Relaxed crystal structures

Ti3V2O9 (C2/c), relaxed in r2SCAN+U:
{"group": "C2/c", "cell": {"a": 16.96, "b": 5.032, "c": 7.075, "beta": 105.66}, "sites": [["Ti", "4a", 0, 0, 0], ["Ti", "8f", 0.2156, 0.0027, 0.076], ["V", "8f", 0.0749, 0.5004, 0.3953], ["O", "4e", 0, 0.8206, 0.25], ["O", "8f", 0.0442, 0.3402, 0.1261], ["O", "8f", 0.1082, 0.1436, 0.521], ["O", "8f", 0.1767, 0.33, 0.9332], ["O", "8f", 0.2263, 0.1734, 0.3209]]}

Mn2TiO4 (Pnma), relaxed in r2SCAN+U:
{"group": "Pnma", "cell": {"a": 10.655, "b": 6.307, "c": 5.167}, "sites": [["Mn", "4a", 0, 0, 0], ["Mn", "4c", 0.2766, 0.25, 0.9881], ["Ti", "4c", 0.0975, 0.25, 0.4366], ["O", "4c", 0.0912, 0.25, 0.7936], ["O", "4c", 0.4421, 0.25, 0.2173], ["O", "8d", 0.1661, 0.0227, 0.2723]]}

NiTi2O5 (C2/c), relaxed in r2SCAN+U:
{"group": "C2/c", "cell": {"a": 10.057, "b": 5.075, "c": 7.018, "beta": 110.77}, "sites": [["Ni", "4a", 0, 0, 0], ["Ti", "8f", 0.1339, 0.4853, 0.2212], ["O", "4e", 0, 0.2134, 0.25], ["O", "8f", 0.0857, 0.3525, 0.945], ["O", "8f", 0.1933, 0.1705, 0.6624]]}

CrTiO4 (P21/c), relaxed in r2SCAN+U:
{"group": "P2_1/c", "cell": {"a": 5.387, "b": 4.504, "c": 5.369, "beta": 113.5}, "sites": [["Cr", "2a", 0, 0, 0], ["Ti", "2d", 0.5, 0, 0.5], ["O", "4e", 0.1459, 0.2048, 0.3473], ["O", "4e", 0.3452, 0.6932, 0.649]]}
